Relaxed surfaces of GaCoB2O6 (R-3)

Miller indices refer to the conventional cell with roughly a = 4.5 Å, c = 13.9 Å. A slab's termination, or an adsorbate's site, needn't be the most stable one. Unless it was free, the lattice is the bulk crystal's, which may come from another functional.

A (10-14) slab with H2O added as an adsorbate (12 B, 6 Co, 6 Ga, 2 H and 37 O atoms), relaxed in r2SCAN with the first 20 atoms held:
63
Lattice="4.5123 6.984 0 -4.5123 6.984 0 0 0 20.8669" pbc="T T F"
O 0.729 2.525 5.844
O -0.793 6.06 5.781
O 3.72 6.061 5.78
O 0.728 9.508 5.844
O -1.392 3.442 6.473
B 0.01 3.425 6.534
O -3.216 6.995 6.475
B -0.101 6.964 6.501
O 1.297 6.995 6.475
B 4.411 6.965 6.499
O -1.393 10.426 6.473
B 0.01 10.409 6.534
Co -2.329 8.717 6.636
Co 2.183 8.717 6.635
Ga -2.207 5.259 6.699
Ga 2.307 5.26 6.699
O 0.655 4.379 7.352
O -0.748 7.847 7.375
O 3.764 7.847 7.374
O 0.654 11.362 7.352
O -2.924 8.994 8.347
O 1.582 8.983 8.35
O -1.554 5.49 8.494
O 2.962 5.497 8.493
B -2.243 9.921 9.1
B 2.263 9.915 9.097
Ga 0.002 1.15 9.177
O -0.884 2.937 9.161
Co -0.008 4.647 9.18
O -3.63 6.36 9.206
O 0.874 6.352 9.21
Ga -0.025 8.126 9.197
O -0.88 9.928 9.161
Co 0 11.636 9.176
B -2.258 6.371 9.275
B 2.237 6.358 9.269
O 1.542 3.801 9.873
O 1.54 10.782 9.87
O -1.589 7.289 10.037
O 2.919 7.283 10.03
O 0.728 1.462 10.994
O -0.661 4.91 11.015
O 0.74 8.432 11.012
O -0.669 11.905 11.001
Ga -2.318 4.046 11.655
Ga 2.203 4.042 11.651
Co 2.312 7.561 11.738
B 0.074 2.355 11.832
B -0.021 5.869 11.835
Co -2.218 7.564 11.813
B -0.019 12.834 11.824
O -1.315 2.307 11.894
O -3.138 5.833 11.878
O 1.39 5.848 11.896
O -1.303 9.316 11.908
B 0.095 9.325 11.882
O -0.716 6.753 12.55
O 0.775 3.24 12.592
O 3.78 6.742 12.552
O 0.797 10.226 12.598
H -3.811 7.441 13.544
O -2.912 7.845 13.59
H -3.07 8.812 13.638

A (10-14) slab with H2O added as an adsorbate (12 B, 6 Co, 6 Ga, 2 H and 37 O atoms), relaxed in r2SCAN with the first 20 atoms held:
63
Lattice="4.5123 6.984 0 -4.5123 6.984 0 0 0 20.8669" pbc="T T F"
O 0.729 2.525 5.844
O -0.793 6.06 5.781
O 3.72 6.061 5.78
O 0.728 9.508 5.844
O -1.392 3.442 6.473
B 0.01 3.425 6.534
O -3.216 6.995 6.475
B -0.101 6.964 6.501
O 1.297 6.995 6.475
B 4.411 6.965 6.499
O -1.393 10.426 6.473
B 0.01 10.409 6.534
Co -2.329 8.717 6.636
Co 2.183 8.717 6.635
Ga -2.207 5.259 6.699
Ga 2.307 5.26 6.699
O 0.655 4.379 7.352
O -0.748 7.847 7.375
O 3.764 7.847 7.374
O 0.654 11.362 7.352
O -2.926 8.993 8.346
O 1.59 9.013 8.359
O -1.557 5.486 8.491
O 2.965 5.484 8.493
B -2.245 9.921 9.098
B 2.263 9.937 9.143
Ga -0.013 1.157 9.166
O -0.88 2.944 9.17
Co -0.005 4.649 9.176
O -3.643 6.349 9.211
O 0.876 6.353 9.196
Ga 0.001 8.144 9.168
O -0.883 9.925 9.162
Co 0.005 11.624 9.198
B -2.279 6.346 9.267
B 2.239 6.352 9.258
O 1.538 3.797 9.874
O 1.551 10.789 9.936
O -1.601 7.285 10.01
O 2.916 7.28 10.015
O 0.735 1.44 10.979
O -0.656 4.94 10.972
O 0.715 8.408 10.983
O -0.675 11.904 11.021
Ga 2.191 4.03 11.649
Co -2.214 7.565 11.711
Co 2.307 7.554 11.721
B 0.07 2.294 11.849
Ga -2.308 4.045 11.841
B -0.018 5.888 11.768
B -0.037 12.86 11.837
O -1.317 2.261 11.876
O 1.378 5.844 11.896
O -3.155 5.869 11.915
O -1.344 9.274 11.859
B 0.062 9.29 11.851
O -0.742 6.768 12.509
O 3.75 6.77 12.534
O 0.761 3.2 12.599
O 0.728 10.168 12.6
H -0.527 3.963 13.531
O -1.425 4.371 13.633
H -1.276 5.335 13.687

A (10-14) slab with H2O added as an adsorbate (12 B, 6 Co, 6 Ga, 2 H and 37 O atoms), relaxed in r2SCAN with the first 20 atoms held:
63
Lattice="4.5123 6.984 0 -4.5123 6.984 0 0 0 20.8669" pbc="T T F"
O 0.729 2.525 5.844
O -0.793 6.06 5.781
O 3.72 6.061 5.78
O 0.728 9.508 5.844
O -1.392 3.442 6.473
B 0.01 3.425 6.534
O -3.216 6.995 6.475
B -0.101 6.964 6.501
O 1.297 6.995 6.475
B 4.411 6.965 6.499
O -1.393 10.426 6.473
B 0.01 10.409 6.534
Co -2.329 8.717 6.636
Co 2.183 8.717 6.635
Ga -2.207 5.259 6.699
Ga 2.307 5.26 6.699
O 0.655 4.379 7.352
O -0.748 7.847 7.375
O 3.764 7.847 7.374
O 0.654 11.362 7.352
O -2.922 8.992 8.348
O 1.584 8.982 8.351
O -1.554 5.491 8.494
O 2.961 5.496 8.493
B -2.242 9.921 9.1
B 2.264 9.915 9.097
Ga 0.002 1.151 9.177
O -0.884 2.938 9.158
Co -0.008 4.648 9.18
O -3.631 6.359 9.209
O 0.874 6.352 9.212
Ga -0.025 8.127 9.197
O -0.88 9.929 9.157
Co 0 11.636 9.176
B -2.259 6.372 9.275
B 2.236 6.359 9.267
O 1.543 3.802 9.872
O 1.542 10.783 9.868
O -1.592 7.293 10.034
O 2.916 7.286 10.026
O 0.726 1.464 10.994
O -0.659 4.907 11.016
O 0.738 8.433 11.012
O -0.667 11.904 11.003
Ga 2.203 4.044 11.65
Ga -2.319 4.048 11.654
Co 2.312 7.563 11.736
B 0.072 2.356 11.832
B -0.02 5.871 11.832
Co -2.218 7.568 11.812
B -0.018 12.836 11.823
O -1.316 2.307 11.898
O -3.137 5.837 11.871
O 1.391 5.851 11.887
O -1.304 9.317 11.908
B 0.093 9.327 11.881
O 3.783 6.747 12.548
O -0.714 6.758 12.545
O 0.772 3.245 12.59
O 0.792 10.232 12.594
H -3.802 7.44 13.551
O -2.908 7.851 13.589
H -3.075 8.818 13.626

A (10-14) slab with NH3 added as an adsorbate (12 B, 6 Co, 6 Ga, 3 H, 1 N and 36 O atoms), relaxed in r2SCAN with the first 20 atoms held:
64
Lattice="4.5123 6.984 0 -4.5123 6.984 0 0 0 20.8669" pbc="T T F"
O 0.729 2.525 5.844
O -0.793 6.06 5.781
O 3.72 6.061 5.78
O 0.728 9.508 5.844
O -1.392 3.442 6.473
B 0.01 3.425 6.534
O -3.216 6.995 6.475
B -0.101 6.964 6.501
O 1.297 6.995 6.475
B 4.411 6.965 6.499
O -1.393 10.426 6.473
B 0.01 10.409 6.534
Co -2.329 8.717 6.636
Co 2.183 8.717 6.635
Ga -2.207 5.259 6.699
Ga 2.307 5.26 6.699
O 0.655 4.379 7.352
O -0.748 7.847 7.375
O 3.764 7.847 7.374
O 0.654 11.362 7.352
O 1.588 8.993 8.347
O -2.929 8.982 8.352
O -1.55 5.497 8.493
O 2.957 5.489 8.493
B -2.249 9.914 9.097
B 2.269 9.922 9.098
Ga -0.031 1.142 9.196
O -0.881 2.947 9.158
Co 0.001 4.653 9.175
O -3.637 6.353 9.209
O 0.883 6.359 9.214
Ga 0.007 8.134 9.185
O -0.884 9.921 9.163
Co -0.009 11.634 9.178
B -2.275 6.361 9.265
B 2.257 6.378 9.274
O 1.54 3.797 9.87
O 1.541 10.785 9.87
O -1.595 7.288 10.025
O 2.919 7.301 10.027
O 0.734 1.451 11.015
O -0.665 4.916 11.003
O 0.732 8.445 11.018
O -0.668 11.906 11.01
Ga -2.311 4.044 11.642
Ga 2.194 4.047 11.648
Co -2.201 7.563 11.733
B -0.026 5.854 11.83
Co 2.295 7.57 11.839
B -0.018 12.852 11.834
O -1.299 2.336 11.923
B 0.096 2.346 11.882
O 1.369 5.834 11.894
O -3.124 5.855 11.88
O -1.314 9.289 11.908
B 0.079 9.342 11.852
O -0.753 6.737 12.55
O 0.801 3.243 12.605
O 3.801 6.738 12.578
O 0.765 10.256 12.584
N 1.707 7.819 13.643
H 0.771 7.423 13.737
H 1.681 8.811 13.862
H 2.376 7.325 14.223

A (10-14) slab (12 B, 6 Co, 6 Ga and 36 O atoms), relaxed in r2SCAN with the first 20 atoms held:
60
Lattice="4.5123 6.984 0 -4.5123 6.984 0 0 0 20.8669" pbc="T T F"
O 0.729 2.525 5.844
O -0.793 6.06 5.781
O 3.72 6.061 5.78
O 0.728 9.508 5.844
O -1.392 3.442 6.473
B 0.01 3.425 6.534
O -3.216 6.995 6.475
B -0.101 6.964 6.501
O 1.297 6.995 6.475
B 4.411 6.965 6.499
O -1.393 10.426 6.473
B 0.01 10.409 6.534
Co -2.329 8.717 6.636
Co 2.183 8.717 6.635
Ga -2.207 5.259 6.699
Ga 2.307 5.26 6.699
O 0.655 4.379 7.352
O -0.748 7.847 7.375
O 3.764 7.847 7.374
O 0.654 11.362 7.352
O -2.924 8.991 8.349
O 1.588 8.991 8.349
O -1.554 5.491 8.494
O 2.959 5.491 8.494
B -2.246 9.923 9.101
B 2.266 9.923 9.101
Ga -0.005 1.155 9.184
O -0.882 2.943 9.159
Co -0.005 4.647 9.184
O -3.64 6.352 9.209
O 0.872 6.352 9.209
Ga -0.005 8.139 9.184
O -0.882 9.927 9.159
Co -0.005 11.631 9.184
B -2.276 6.356 9.266
B 2.236 6.356 9.267
O 1.543 3.803 9.875
O 1.544 10.787 9.874
O -1.599 7.289 10.019
O 2.913 7.289 10.019
O 0.737 1.447 10.994
O -0.666 4.918 11.015
O 0.739 8.431 10.993
O -0.666 11.902 11.015
Ga -2.316 4.036 11.668
Ga 2.196 4.036 11.668
Co -2.193 7.562 11.733
Co 2.319 7.561 11.733
B -0.02 5.871 11.833
B -0.02 12.854 11.834
O -1.307 2.299 11.894
B 0.091 2.33 11.868
O -3.13 5.853 11.895
O 1.382 5.853 11.895
O -1.307 9.283 11.893
B 0.092 9.313 11.867
O -0.739 6.771 12.524
O 3.772 6.769 12.525
O 0.783 3.234 12.586
O 0.783 10.218 12.585
